Relaxed structures: amorphous SiO2/HfO2 with an oxide layer of 50% Pr and 50% Sc

Each slab has the added oxide between SiO2 below and HfO2 above. Learned potentials melted, quenched and relaxed it. DFT then relaxed only its middle, for up to 12 steps.

A slab (Hf24O108Pr4Sc4Si24), relaxed in r2SCAN:
164
Lattice="10.5 0 0 0 10.5 0 0 0 29" pbc="T T F"
O 7.549 8.555 5.118
O 9.002 6.321 5.299
O 10.416 8.448 5.255
O 5.518 10.246 5.462
O 6.22 2.295 5.65
Si 8.935 7.883 5.659
O 3.552 1.296 5.76
O 8.865 1.651 5.843
O 2.024 6.709 5.912
O 2.268 9.375 5.871
O 0.997 1.225 5.988
Si 5.123 1.172 6.14
O 8.237 4.099 6.109
O 0.493 4.634 6.058
Si 1.264 8.144 6.159
Si 6.49 9.203 6.197
Si 9.44 5.14 6.328
Si 2.34 0.419 6.394
Si 7.66 2.62 6.362
Si 10.136 1.412 6.813
Si 1.809 5.321 6.778
O 3.163 4.462 7.08
O 5.609 8.139 7.053
O 7.305 10.165 7.245
O 8.773 8.165 7.268
O 9.89 0.076 7.691
O 0.75 8.021 7.708
O 5.156 1.197 7.778
O 10.246 2.674 7.841
O 9.471 5.821 7.805
O 2.434 0.303 8.004
O 7.465 2.416 7.966
Si 8.641 9.618 7.97
O 1.423 5.681 8.331
O 5.323 3.706 8.478
Si 4.047 4.688 8.473
O 4.529 6.225 8.484
Si 0.167 6.698 8.504
Si 5.025 7.752 8.528
Si 6.013 2.256 8.675
O 3.753 8.69 8.945
Si 3.041 10.092 9.343
Si 10.041 2.78 9.482
O 8.339 9.522 9.539
O 6.197 7.919 9.643
O 3.345 4.157 9.851
O 10.197 7.166 9.939
O 0.744 3.759 9.956
O 4.207 0.404 10.095
O 0.025 1.364 10.142
O 8.68 3.29 10.079
O 6.28 1.853 10.2
Si 7.265 8.798 10.514
O 1.885 10.086 10.52
Si 2.076 3.787 10.791
Si 5.464 0.719 11.033
Si 1.033 0.81 11.246
O 6.421 9.947 11.314
Si 9.569 7.021 11.439
O 2.262 2.168 11.505
O 8.145 7.847 11.474
Sc 7.894 4.003 11.777
O 9.307 5.471 11.814
O 2.067 4.865 11.939
O 4.928 1.538 12.306
O 0.232 7.434 12.473
O 0.349 0.369 12.605
Si 3.437 1.784 12.916
O 3.893 7.911 12.894
O 6.45 4.824 13.021
Pr 4.192 5.473 12.999
O 8.485 3.118 13.336
Sc 0.46 5.346 13.3
O 2.852 0.467 13.488
Pr 1.62 9.003 13.54
O 3.518 3.132 13.787
O 0.53 3.524 14.089
O 5.97 8.961 14.326
O 2.197 5.721 14.375
Si 4.573 8.151 14.358
O 9.407 5.74 14.616
O 8.744 8.748 14.558
Sc 7.73 4.527 14.72
Pr 9.586 1.729 14.807
O 4.63 6.63 15.021
Si 7.35 9.379 15.119
Sc 2.061 3.543 15.224
O 3.352 8.726 15.299
O 7.45 0.456 15.366
O 0.79 7.694 15.532
Hf 9.26 7.226 15.838
O 8.056 3.064 16.031
Hf 2.616 6.893 16.019
O 1.313 1.884 16.077
O 7.481 5.899 16.328
O 7.286 8.556 16.54
O 2.248 4.92 16.751
Pr 6.711 1.715 17.35
O 9.845 0.551 17.632
O 4.897 0.009 17.73
O 9.983 6.675 17.744
O 4.909 7.023 17.806
O 5.457 3.817 17.863
Hf 1.08 1.542 18.004
Hf 6.471 5.597 17.983
O 0.208 3.57 18.123
O 2.259 7.178 18.1
Hf 6.045 8.855 18.113
Hf 1.127 5.397 18.325
O 2.91 2.291 18.704
O 7.322 10.146 18.839
O 2.008 10.409 18.764
O 7.2 7.391 18.993
O 8.005 5.028 19.138
O 8.012 2.079 19.21
Hf 9.105 0.186 19.426
Hf 3.786 0.321 19.368
Hf 9.253 3.523 19.532
Hf 4.172 3.606 19.455
Hf 3.748 6.927 19.469
Hf 9.054 7.016 19.512
O 2.677 5.11 19.587
O 4.676 8.842 19.842
O 9.905 8.819 19.91
O 10.478 1.771 20
O 5.081 1.872 20.02
O 10.389 5.431 20.039
O 5.172 5.463 19.954
O 3.873 0.106 21.634
O 9.124 0.105 21.626
O 3.868 3.609 21.637
O 9.12 3.613 21.627
O 3.869 7.106 21.636
O 9.121 7.105 21.626
O 1.151 0.101 21.825
O 6.398 0.104 21.827
O 1.148 3.601 21.828
O 6.395 3.605 21.831
O 1.148 7.101 21.831
O 6.397 7.104 21.832
Hf 0.038 1.85 22.11
Hf 5.285 1.853 22.12
Hf 0.035 5.351 22.113
Hf 5.283 5.355 22.122
Hf 0.038 8.85 22.111
Hf 5.286 8.854 22.12
Hf 2.62 0.1 23.218
Hf 7.874 0.102 23.212
Hf 2.619 3.6 23.221
Hf 7.873 3.604 23.214
Hf 2.62 7.1 23.221
Hf 7.874 7.102 23.215
O 1.474 1.849 23.642
O 3.916 1.854 23.592
O 6.729 1.853 23.642
O 9.168 1.856 23.58
O 1.473 5.349 23.643
O 3.913 5.355 23.595
O 6.726 5.354 23.645
O 9.166 5.356 23.587
O 1.474 8.852 23.642
O 3.916 8.853 23.591
O 6.728 8.855 23.643
O 9.168 8.852 23.583

A slab (Hf24O108Pr4Sc4Si24), relaxed in r2SCAN:
164
Lattice="10.5 0 0 0 10.5 0 0 0 29" pbc="T T F"
O 5.884 4.93 5.147
O 6.747 2.186 5.233
O 7.482 9.965 5.299
O 4.007 6.961 5.431
O 6.456 7.503 5.445
O 4.28 2.982 5.596
O 2.08 8.963 5.639
O 2.395 1.121 5.715
Si 5.82 3.424 5.803
O 1.711 3.65 5.799
O 1.597 6.34 5.769
Si 5.43 6.338 5.874
Si 7.099 0.85 6.099
Si 2.645 7.499 6.121
Si 7.484 8.54 6.111
Si 2.865 2.581 6.236
O 9.919 5.189 6.218
O 8.898 7.745 6.158
Si 1.023 4.974 6.41
Si 1.762 10.338 6.47
O 0.201 0.15 6.799
O 5.765 0.5 6.999
Si 9.241 6.435 7.048
O 8.332 1.097 7.119
O 6.34 3.605 7.344
O 5.428 6.012 7.49
O 7.943 5.783 7.739
O 2.886 7.628 7.725
O 7.07 8.876 7.659
O 3.097 2.569 7.835
Si 9.657 0.679 7.93
O 2.472 10.2 7.913
O 1.308 4.886 8.012
Si 6.574 5.019 8.126
O 10.321 6.966 8.169
Si 6.027 9.979 8.25
Si 3.154 8.936 8.647
O 10.076 2.051 8.724
O 4.735 9.194 8.777
Si 0.18 5.526 9.046
O 9.504 9.971 9.03
O 6.66 0.399 9.402
Si 3.363 2.932 9.404
O 9.325 4.666 9.429
O 6.67 4.912 9.712
O 3.387 4.535 9.827
O 4.77 2.228 9.954
O 2.031 2.306 10.111
O 2.596 8.902 10.119
Si 0.404 2.082 10.183
Si 6.242 1.612 10.378
Si 8.028 4.266 10.393
O 0.957 5.541 10.44
O 7.479 2.688 10.472
Si 9.933 9.781 10.591
O 0.427 0.56 10.861
Si 2.471 5.306 10.979
O 0.244 8.418 10.987
O 10.282 3.041 11.279
Si 1.882 8.29 11.431
O 8.654 10.039 11.544
O 2.678 6.824 11.552
O 6.263 0.789 11.837
O 8.253 4.929 11.844
O 2.576 4.271 12.224
Si 7.36 10.137 12.53
O 5.317 4.002 12.747
O 2.074 9.185 12.718
O 6.963 8.642 12.919
Sc 9.688 3.896 13.041
Pr 1.833 0.928 13.066
O 3.873 1.995 13.095
Si 3.795 3.625 13.132
Sc 6.107 2.308 13.593
Pr 7.696 6.484 13.569
O 7.613 0.587 13.847
O 10.379 2.201 13.911
O 9.918 5.622 14.067
O 7.919 3.374 14.15
O 3.37 4.04 14.63
O 6.109 5.618 14.986
Hf 8.958 1.53 15.055
O 1.825 0.844 15.265
O 5.772 2.576 15.49
Hf 4.132 5.659 15.613
O 0.232 8.133 15.791
Hf 7.042 4.069 16.03
Hf 0.182 6.242 15.956
O 2.143 5.9 16.075
O 9.565 0.075 16.18
O 8.569 5.576 16.421
Hf 1.068 9.95 16.498
O 8.535 2.682 16.621
O 3.075 9.524 16.694
Pr 3.268 2.301 16.869
O 4.383 7.205 16.913
O 4.387 4.507 17.113
Si 3.631 8.422 17.685
O 1.603 0.94 17.887
O 0.108 6.031 18.025
O 6.91 0.701 18.113
O 1.943 3.85 18.084
O 6.902 4.071 18.097
O 7.061 7.302 18.077
Sc 2.887 5.637 18.215
Pr 8.373 9.332 18.165
O 0.206 9.26 18.345
O 2.397 7.597 18.38
Hf 8.488 5.823 18.512
Hf 8.153 2.257 18.601
O 4.624 8.993 18.863
O 4.574 2.293 19.03
O 9.317 3.93 19.182
O 9.409 0.911 19.263
O 4.515 5.75 19.522
O 9.21 7.434 19.525
Hf 0.806 0.439 19.617
Sc 5.656 0.528 19.645
Hf 0.739 3.981 19.645
Hf 5.535 3.975 19.64
Hf 0.689 7.592 19.586
Hf 5.854 7.434 19.653
O 1.651 5.725 20.136
O 6.869 9.231 20.148
O 1.538 2.255 20.236
O 6.9 2.339 20.201
O 7.047 5.69 20.161
O 1.712 9.26 20.284
O 0.492 0.507 21.824
O 5.743 0.504 21.826
O 0.488 3.994 21.834
O 5.739 3.994 21.828
O 0.49 7.493 21.823
O 5.741 7.494 21.821
O 3.016 0.497 22.015
O 8.266 0.501 22.022
O 3.013 3.993 22.028
O 8.264 3.998 22.031
O 3.012 7.491 22.012
O 8.263 7.499 22.019
Hf 1.896 2.244 22.314
Hf 7.148 2.248 22.316
Hf 1.896 5.742 22.313
Hf 7.148 5.747 22.31
Hf 1.9 9.245 22.301
Hf 7.151 9.249 22.309
Hf 4.482 0.494 23.405
Hf 9.736 0.498 23.408
Hf 4.484 3.992 23.41
Hf 9.732 3.997 23.417
Hf 4.481 7.492 23.4
Hf 9.732 7.497 23.406
O 0.524 2.244 23.787
O 3.333 2.24 23.84
O 5.772 2.246 23.785
O 8.584 2.247 23.844
O 0.523 5.749 23.785
O 3.334 5.747 23.836
O 5.772 5.746 23.777
O 8.582 5.752 23.838
O 0.524 9.249 23.768
O 3.333 9.242 23.826
O 5.772 9.245 23.773
O 8.585 9.248 23.837

A slab (Hf24O108Pr4Sc4Si24), relaxed in r2SCAN:
164
Lattice="10.5 0 0 0 10.5 0 0 0 29" pbc="T T F"
O 0.84 8.941 5.157
O 9.098 7.178 5.399
O 3.725 9.862 5.42
O 5.346 7.885 5.476
O 6.382 10.398 5.611
O 1.665 0.791 5.724
O 8.989 4.465 5.662
O 8.192 1.866 5.817
O 2.261 3.598 5.888
O 4.191 5.452 5.852
O 6.791 5.821 5.877
Si 9.937 8.491 5.936
Si 2.143 9.735 5.861
Si 5.168 9.394 6.044
O 8.937 9.77 6.026
Si 8.383 5.905 6.146
Si 7.77 0.373 6.325
Si 5.375 6.476 6.275
Si 1.586 2.216 6.486
Si 9.028 3.075 6.513
O 0.037 2.566 6.692
Si 2.922 4.879 6.68
O 1.899 6.135 6.919
O 2.336 8.826 7.222
O 10.449 7.977 7.391
Si 1.474 7.513 7.699
O 5.347 9.317 7.672
O 8.534 5.994 7.771
O 7.542 0.557 7.92
O 2.355 1.893 7.872
O 5.153 6.781 7.872
O 8.458 3.424 8.011
O 3.437 4.273 8.111
Si 5.214 8.133 8.787
Si 2.932 2.97 8.926
Si 8.52 4.809 8.882
O 1.717 7.115 9.241
Si 7.278 0.585 9.502
O 6.485 7.935 9.732
O 3.923 8.354 9.697
O 5.669 0.475 9.816
O 1.688 3.553 9.801
O 9.88 4.873 9.774
O 4.113 2.626 9.951
O 7.356 4.995 9.989
O 7.842 1.883 10.286
Si 2.967 7.164 10.289
O 7.99 9.868 10.348
Si 0.451 3.972 10.684
O 3.83 5.881 10.673
O 10.22 2.546 11.041
Pr 5.403 4.211 11.025
Si 7.015 8.75 11.011
Si 5.089 0.476 11.345
Si 8.733 2.3 11.579
O 2.255 7.883 11.574
O 3.527 0.417 11.827
O 5.768 9.504 11.835
O 0.515 4.872 11.997
Pr 8.839 5.663 12.133
O 7.6 7.75 12.096
O 5.774 1.665 12.188
O 8.035 3.521 12.329
O 8.898 1.153 12.811
O 1.154 0.787 12.957
Si 2.523 7.754 13.122
Si 2.694 0.341 13.208
O 6.093 5.055 13.407
O 3.779 6.94 13.648
Si 10.248 0.908 13.773
O 2.729 9.283 13.753
Sc 6.731 1.2 13.873
O 1.205 7.151 13.866
Pr 5.956 7.918 14.002
O 8.953 6.86 14.266
O 9.899 10.003 14.476
O 3.297 0.977 14.588
O 6.085 10.115 14.591
O 10.362 2.095 14.847
O 5.699 2.595 14.842
Si 5.769 4.238 14.751
Hf 10.366 8.162 14.964
O 4.271 4.522 15.341
Pr 2.661 6.056 15.669
O 1.8 3.693 15.846
O 9.739 4.444 15.847
Sc 3.601 2.611 15.946
Si 0.241 3.201 16.017
O 6.813 4.639 15.963
Hf 8.45 5.967 16.026
O 6.946 7.47 16.045
O 1.568 8.576 16.05
O 4.297 8.065 16.151
Hf 3.217 9.829 16.168
O 10.005 7.184 16.698
O 2.55 1.272 17.015
O 10.496 2.449 17.459
O 4.763 10.092 17.542
Hf 5.843 8.229 17.577
O 4.792 2.876 17.86
O 7.769 5.892 17.931
O 2.126 6.413 17.877
O 10.173 9.742 17.921
O 7.505 2.598 17.97
Hf 6.33 4.34 18.031
O 7.237 9.696 17.98
Hf 0.921 8.024 18.14
O 2.276 9.603 18.084
O 4.926 5.764 18.214
Hf 0.88 0.812 18.266
Sc 6.193 1.014 18.364
O 4.689 8.067 19.301
Hf 3.393 6.255 19.434
Hf 8.651 9.615 19.436
Hf 8.859 2.713 19.48
O 9.83 4.447 19.516
O 9.964 7.745 19.481
Sc 3.517 2.549 19.556
Hf 8.792 6.133 19.608
Hf 3.663 9.757 19.565
O 9.949 1.032 19.677
O 4.761 0.925 19.785
O 2.158 1.003 19.884
O 2.716 4.401 19.878
O 7.193 4.374 19.934
O 7.461 0.874 19.967
O 2.161 7.947 19.97
O 7.486 7.918 19.963
O 3.341 2.67 21.615
O 8.589 2.681 21.606
O 3.343 6.176 21.613
O 8.592 6.167 21.606
O 3.339 9.672 21.614
O 8.587 9.668 21.605
O 0.815 2.674 21.8
O 6.063 2.674 21.801
O 0.818 6.175 21.805
O 6.066 6.173 21.799
O 0.813 9.674 21.8
O 6.061 9.674 21.802
Hf 1.932 0.923 22.096
Hf 7.179 0.924 22.089
Hf 1.935 4.423 22.097
Hf 7.186 4.423 22.092
Hf 1.934 7.924 22.098
Hf 7.181 7.923 22.088
Hf 4.6 2.671 23.197
Hf 9.847 2.673 23.19
Hf 4.603 6.171 23.195
Hf 9.847 6.171 23.192
Hf 4.597 9.671 23.197
Hf 9.845 9.671 23.189
O 0.496 0.923 23.618
O 3.306 0.922 23.568
O 5.749 0.923 23.621
O 8.556 0.924 23.554
O 0.5 4.421 23.62
O 3.311 4.425 23.567
O 5.753 4.422 23.619
O 8.559 4.425 23.567
O 0.497 7.924 23.622
O 3.309 7.925 23.57
O 5.751 7.922 23.618
O 8.557 7.92 23.558

A slab (Hf24O108Pr4Sc4Si24), relaxed in r2SCAN:
164
Lattice="10.5 0 0 0 10.5 0 0 0 29" pbc="T T F"
O 9.739 0.756 5.115
O 1.187 9.284 5.245
O 9.006 8.667 5.443
O 8.738 3.546 5.542
O 8.251 6.157 5.526
Si 10.173 9.781 5.701
O 3.973 8.956 5.844
O 2.245 6.961 5.902
O 6.047 0.08 5.96
Si 9.345 2.083 6.026
O 5.645 2.652 6.051
O 3.972 4.904 6.051
O 6.487 8.022 6.113
Si 2.411 8.58 6.116
Si 8.047 7.609 6.24
Si 8.325 4.835 6.463
Si 5.438 9.182 6.519
O 3.032 2.526 6.569
O 0.265 2.458 6.692
Si 4.377 3.445 6.683
Si 6.451 1.424 6.763
Si 2.793 5.747 6.83
O 8.058 1.578 6.886
Si 1.647 2.975 7.324
O 1.712 4.614 7.302
O 6.914 4.845 7.31
O 10.213 9.863 7.322
O 9.506 5.06 7.576
O 2.159 9.079 7.652
O 8.411 7.379 7.849
O 3.34 6.514 8.143
O 4.755 3.789 8.243
O 0.404 7.352 8.245
O 5.422 9.258 8.162
O 5.941 1.275 8.296
Si 0.667 8.96 8.266
Si 9.608 6.411 8.474
Si 6.05 4.673 8.691
O 1.731 2.239 8.753
O 5.685 6.163 9.196
Si 5.72 10.479 9.234
Si 4.096 6.501 9.579
O 6.847 3.891 9.841
O 0.57 9.308 9.842
O 9.371 6.109 10.038
O 7.024 10.05 10.033
Si 1.338 3.074 10.139
O 4.23 7.974 10.138
O 4.383 0.046 10.181
O 1.194 4.757 10.177
O 10.254 2.724 10.415
Pr 6.928 7.929 10.67
O 3.805 5.479 10.8
Si 0.154 5.698 11.039
O 2.495 2.646 11.154
Si 4.051 9.27 11.155
Si 6.49 3.527 11.386
Si 0.978 8.809 11.361
O 5.243 2.514 11.531
O 0.759 7.148 11.477
O 2.523 9.181 11.619
Si 9.595 3.038 11.877
O 7.945 3.076 12.013
O 6.045 4.942 12.115
Si 3.715 2.516 12.243
O 9.998 4.666 12.167
O 5.25 9.025 12.186
Si 4.4 5.362 12.381
O 8.124 7.694 12.421
O 0.132 9.693 12.392
O 10.314 1.912 12.739
O 3.734 3.994 13.008
O 3.461 1.261 13.163
O 4.267 6.674 13.201
Si 10.286 0.412 13.447
O 8.746 0.202 13.85
Hf 7.965 8.799 14.071
Pr 7.904 5.121 14.185
Sc 5.03 8.452 14.226
O 0.822 0.565 14.67
O 6.686 7.169 14.717
O 6.366 9.87 14.714
O 3.187 9.011 14.81
O 9.151 3.184 14.893
O 9.464 8.121 15.007
Hf 3.032 0.724 15.145
O 6.208 4.054 15.19
O 4.716 1.682 15.59
Pr 7.114 1.697 15.624
O 2.142 2.527 15.63
Hf 0.066 2.361 15.937
Sc 4.105 3.656 15.86
O 4.126 5.782 16.036
O 1.101 6.651 16.059
Hf 2.951 7.387 16.158
O 8.532 5.728 16.329
Sc 6.041 6.468 16.529
O 4.984 8.145 16.635
O 9.363 0.96 16.652
Hf 9.862 7.29 16.733
O 3.213 10.377 17.098
O 10.242 3.423 17.65
O 7.895 8.327 17.564
O 0.031 9.142 17.593
O 3.751 3.531 17.729
O 6.887 0.421 17.754
O 7.243 3.098 17.781
Sc 5.138 9.863 17.878
O 2.525 7.793 18.024
Hf 8.489 4.685 18.129
Hf 8.762 10.148 18.136
Hf 1.751 9.768 18.346
O 6.869 5.946 18.465
O 9.845 6.284 18.611
O 1.542 1.232 18.956
O 4.875 1.063 19.132
O 8.858 1.239 19.422
Hf 6.742 2.023 19.364
Hf 3.553 2.596 19.368
Hf 7.221 7.699 19.433
Hf 0.024 2.5 19.476
O 5.619 8.796 19.55
Pr 1.333 6.566 19.719
O 1.735 3.766 19.93
O 8.899 3.842 19.94
O 8.681 9.01 19.919
O 5.341 3.439 19.968
O 1.689 8.913 20.046
O 0.045 2.401 21.575
O 3.57 2.402 21.578
O 7.058 2.399 21.581
O 0.06 7.652 21.573
O 3.58 7.654 21.571
O 7.07 7.651 21.576
O 0.062 4.927 21.773
O 3.568 4.928 21.774
O 7.064 4.93 21.779
O 0.061 10.18 21.766
O 3.566 10.181 21.764
O 7.064 10.181 21.773
Hf 1.813 3.821 22.058
Hf 5.316 3.816 22.067
Hf 8.81 3.815 22.064
Hf 1.814 9.07 22.051
Hf 5.316 9.066 22.054
Hf 8.812 9.066 22.057
Hf 0.057 1.153 23.158
Hf 3.562 1.152 23.159
Hf 7.06 1.153 23.166
Hf 0.066 6.404 23.159
Hf 3.571 6.407 23.158
Hf 7.068 6.406 23.165
O 5.31 2.449 23.543
O 8.803 2.45 23.542
O 1.804 2.451 23.525
O 1.821 7.704 23.522
O 5.321 7.703 23.534
O 8.817 7.702 23.536
O 1.811 0.012 23.576
O 5.307 0.006 23.582
O 8.813 0.006 23.584
O 1.817 5.265 23.582
O 5.315 5.261 23.59
O 8.819 5.259 23.588

A slab (Hf24O108Pr4Sc4Si24), relaxed in r2SCAN:
164
Lattice="10.5 0 0 0 10.5 0 0 0 29" pbc="T T F"
O 0.157 7.94 5.247
O 8.508 2.124 5.28
O 2.84 7.321 5.33
O 8 7.351 5.29
O 0.565 1.267 5.434
O 2.162 9.77 5.444
O 5.884 2.443 5.519
O 5.411 6.386 5.495
O 7.429 4.682 5.648
O 9.048 9.944 5.645
O 3.276 1.653 5.651
Si 1.643 8.293 5.827
Si 9.534 1 5.913
Si 9.2 8.319 5.896
Si 7.337 3.072 5.953
Si 6.974 6.236 5.966
Si 1.981 0.748 6.059
Si 3.934 6.487 6.189
O 3.195 5.057 6.414
Si 4.66 1.943 6.469
O 4.979 0.571 7.285
O 1.437 8.235 7.424
O 9.583 1.3 7.516
O 9.196 7.953 7.499
O 7.467 2.858 7.561
O 4.41 3.12 7.558
O 7.012 6.582 7.568
O 4.149 7.168 7.631
O 1.915 0.639 7.705
Si 3.121 4.091 7.702
O 1.792 3.168 7.834
O 7.395 0.229 8.131
Si 8.22 1.629 8.319
Si 5.835 0.018 8.538
Si 8.152 7.243 8.528
Si 1.863 1.843 8.797
O 5.356 9.057 8.921
O 8.914 5.804 8.988
O 3.243 4.907 9.097
Si 4.246 7.898 9.052
Si 1.27 8.145 9.065
O 0.501 1.867 9.541
O 2.791 8.405 9.55
O 0.747 6.637 9.599
O 5.751 1.09 9.796
O 8.478 2.172 9.8
O 3.045 1.755 9.873
O 7.729 7.869 9.932
O 0.379 9.303 9.868
Si 10.018 5.655 10.137
O 4.731 6.847 10.158
Si 4.021 5.407 10.428
Si 9.888 2.326 10.534
O 10.213 4.033 10.742
O 5.155 4.458 10.958
Si 6.054 1.445 11.38
Si 8.324 7.624 11.447
Si 10.411 9.897 11.356
O 10.002 1.007 11.541
Si 3.187 1.512 11.486
O 9.414 6.395 11.478
O 2.793 5.685 11.56
O 9.047 9.071 11.71
O 3.219 10.406 11.749
O 7.034 2.603 11.95
O 6.37 0.034 12.032
O 4.625 2.058 12.015
O 2.005 2.257 12.254
O 0.968 9.416 12.472
Sc 5.969 4.09 12.71
O 7.296 7.544 12.661
Si 2.53 9.543 12.938
Si 3.231 6.411 12.984
O 3.192 8.039 12.989
Pr 1.047 4.015 13.157
Sc 7.418 9.556 13.248
O 4.681 5.809 13.299
O 8.92 0.007 13.989
O 2.212 5.833 14.103
O 9.697 3.224 14.287
O 6.99 4.878 14.287
O 2.641 10.286 14.359
O 6.193 9.298 14.801
Pr 5.936 6.946 14.862
Hf 9.345 1.435 15.104
O 2.173 3.288 15.115
Hf 2.412 1.307 15.668
Pr 8.776 4.879 15.743
O 0.467 0.922 15.948
O 4.449 1.5 15.953
Sc 5.929 0.252 16.084
O 0.484 5.71 16.083
Hf 2.392 5.078 16.164
O 7.904 6.999 16.203
O 7.679 1.49 16.262
O 4.034 6.382 16.372
Pr 0.491 7.693 17.482
O 2.577 0.871 17.639
O 2.89 3.695 17.647
O 8.988 3.54 17.718
O 5.765 8.727 17.731
O 9.131 9.1 17.816
O 2.577 8.694 17.898
O 5.893 0.833 18.03
O 5.859 3.424 17.96
Sc 4.163 2.028 18.133
O 2.063 6.081 18.142
Hf 7.627 7.666 18.058
Hf 7.454 2.224 18.165
Hf 4.069 7.34 18.22
O 6.26 6.253 18.505
O 9.219 6.347 18.658
Hf 2.292 10.166 19.336
O 0.575 0.713 19.438
Hf 2.479 4.576 19.408
Hf 9.366 4.558 19.418
O 7.911 0.853 19.523
Hf 5.699 4.673 19.514
Hf 5.756 9.955 19.515
Hf 9.509 10.083 19.55
O 4.06 0.635 19.717
O 4.047 5.886 19.654
O 4.093 3.351 19.947
O 7.586 3.657 19.927
O 0.63 3.814 19.868
O 4.243 8.591 19.935
O 0.597 8.654 19.874
O 7.516 8.684 19.934
O 2.362 4.605 21.6
O 5.859 4.611 21.598
O 9.361 4.605 21.595
O 2.363 9.853 21.599
O 5.86 9.86 21.596
O 9.357 9.856 21.596
O 2.36 2.076 21.792
O 5.859 2.083 21.79
O 9.361 2.079 21.792
O 2.36 7.326 21.793
O 5.86 7.333 21.797
O 9.36 7.328 21.787
Hf 0.611 3.193 22.081
Hf 4.109 3.196 22.081
Hf 7.611 3.197 22.079
Hf 0.611 8.442 22.079
Hf 4.109 8.445 22.083
Hf 7.611 8.447 22.079
Hf 2.36 0.606 23.183
Hf 5.859 0.61 23.18
Hf 9.359 0.608 23.181
Hf 2.359 5.856 23.185
Hf 5.859 5.86 23.184
Hf 9.36 5.859 23.179
O 0.61 1.754 23.611
O 4.109 1.756 23.608
O 7.609 1.757 23.605
O 0.61 4.563 23.553
O 4.111 4.564 23.556
O 7.61 4.565 23.553
O 0.607 7.005 23.608
O 4.108 7.005 23.611
O 7.613 7.007 23.607
O 0.608 9.812 23.55
O 4.111 9.814 23.557
O 7.61 9.815 23.555

A slab (Hf24O108Pr4Sc4Si24), relaxed in r2SCAN:
164
Lattice="10.5 0 0 0 10.5 0 0 0 29" pbc="T T F"
O 2.934 7.616 5.002
O 2.021 5.082 5.155
O 2.283 10.496 5.37
O 10.009 3.853 5.521
O 4.697 5.555 5.56
Si 3.159 6.142 5.686
O 1.854 2.555 5.775
O 7.084 4.106 5.776
Si 2.674 8.983 5.884
Si 1.091 3.98 5.954
O 6.705 0.15 6.134
O 4.266 1.364 6.341
O 9.384 10.019 6.331
Si 2.622 1.268 6.354
Si 8.585 3.684 6.367
Si 6.032 5.204 6.45
O 4.204 9.258 6.461
Si 5.177 0.056 6.741
O 8.49 2.088 6.711
O 6.965 6.523 6.703
O 1.292 8.655 6.715
Si 8.154 0.487 6.862
O 9.471 7.399 6.934
Si 10.236 8.835 7.126
O 2.877 6.383 7.273
O 1.141 4.42 7.52
O 8.774 4.814 7.547
Si 8.352 6.4 7.566
O 2.164 1.002 7.913
O 5.543 4.683 7.924
Si 2.068 5.465 8.336
O 5.476 10.496 8.304
O 8.065 0.122 8.44
O 10.206 9.215 8.707
O 3.161 4.527 9.112
O 8.192 6.631 9.138
O 1.126 6.388 9.256
Si 4.793 4.627 9.385
O 6.188 8.243 9.444
Si 2.079 1.1 9.51
Si 5.599 9.71 9.676
O 0.758 1.996 9.782
Pr 7.986 1.866 9.938
O 1.886 10.101 10.134
O 3.378 1.757 10.184
O 5.382 3.229 10.155
Si 7.415 7.527 10.22
Si 9.834 9.3 10.274
O 4.887 5.781 10.462
O 6.458 0.271 10.617
O 4.3 9.583 10.563
O 8.341 8.8 10.653
Si 1.212 6.951 10.782
O 9.799 0.317 10.939
O 2.698 7.647 10.944
O 0.188 8.152 11.067
Si 2.859 9.288 11.197
Si 0.187 1.754 11.321
Si 4.29 2.536 11.257
O 9.508 2.866 11.445
O 7.155 6.733 11.568
O 1.306 5.713 11.791
Sc 3.473 5.718 11.933
O 3.651 3.684 12.192
Si 6.155 0.341 12.267
O 4.98 1.478 12.305
O 1.403 1.665 12.305
O 2.63 9.628 12.704
O 7.53 1.067 12.764
O 6.036 9.379 12.818
Hf 7.431 7.858 13.217
Pr 9.971 4.638 13.314
O 9.211 6.856 13.75
O 3.5 6.15 13.803
O 8.656 9.372 13.836
Sc 1.433 0.24 13.906
O 9.966 1.194 13.887
Si 8.537 0.479 13.955
O 8.337 4 14.68
O 6.443 7.217 14.659
Pr 3.444 3.284 14.779
O 5.701 3.548 14.981
O 0.835 3.952 15.057
O 1.248 6.689 15.161
Si 2.913 6.738 15.201
O 0.563 9.471 15.182
O 2.027 1.512 15.259
Hf 9.954 7.919 15.332
O 7.965 0.917 15.399
Si 7.057 4.027 15.674
O 3.472 8.065 15.848
Pr 10.291 1.889 16.188
O 3.186 5.375 16.203
Sc 6.616 7.635 16.52
O 5.796 9.639 16.548
O 6.977 5.452 16.55
O 8.508 8.709 16.58
Hf 0.901 5.14 16.671
Hf 6.507 1.103 16.769
O 4.606 1.798 16.798
O 9.724 6.263 16.803
O 7.459 3.091 16.994
Sc 4.056 9.188 17.447
O 2.103 3.652 17.84
O 10.049 3.869 17.758
O 1.751 6.575 17.922
O 10.277 0.352 18.038
O 4.878 7.15 18.006
O 2.715 0.181 18.073
Hf 8.323 5.161 18.062
Hf 3.624 5.574 18.305
O 7.414 0.621 18.383
Hf 3.464 2.152 18.356
O 7.594 7.152 18.423
Hf 8.711 9.542 18.41
O 4.687 3.94 18.79
O 5.183 9.505 19.155
O 10.389 8.649 19.253
Hf 1.259 10.292 19.392
Hf 0.448 3.444 19.659
Hf 0.906 6.992 19.684
Hf 6.065 7.686 19.685
O 1.893 1.884 19.844
O 7.474 4.68 19.849
O 2.411 5.384 19.906
O 10.043 5.408 19.906
O 2.49 8.588 19.863
O 4.519 1.68 20.009
O 9.665 2.126 20.101
O 7.577 9.236 20.113
Hf 5.75 3.869 20.605
O 4.93 5.989 20.628
Hf 5.877 0.185 20.717
O 6.768 2.198 21.063
O 7.34 7.051 21.239
O 5.312 8.609 21.427
O 1.785 10.418 21.425
O 9.796 10.393 21.549
O 1.42 3.774 21.551
O 1.639 7.033 21.565
Hf 2.996 1.781 21.687
Hf 8.602 1.639 21.84
O 4.045 3.6 21.84
Hf 8.635 5.461 21.805
O 9.682 7.252 21.803
Hf 2.939 5.394 21.865
Hf 3.227 8.818 21.874
O 9.291 3.557 22.044
O 4.223 0.242 22.112
O 7.295 0.055 22.208
Hf 8.298 8.761 22.21
O 6.726 4.974 22.585
Hf 5.853 6.838 22.664
O 3.857 6.985 22.925
Hf 0.603 10.491 23.138
Hf 0.427 3.606 23.245
Hf 0.542 7.144 23.264
O 1.815 1.823 23.35
O 9.811 1.641 23.532
O 1.896 8.87 23.504
O 1.808 5.249 23.573
O 9.832 5.432 23.585
O 7.128 7.965 23.615
O 9.869 8.902 23.689
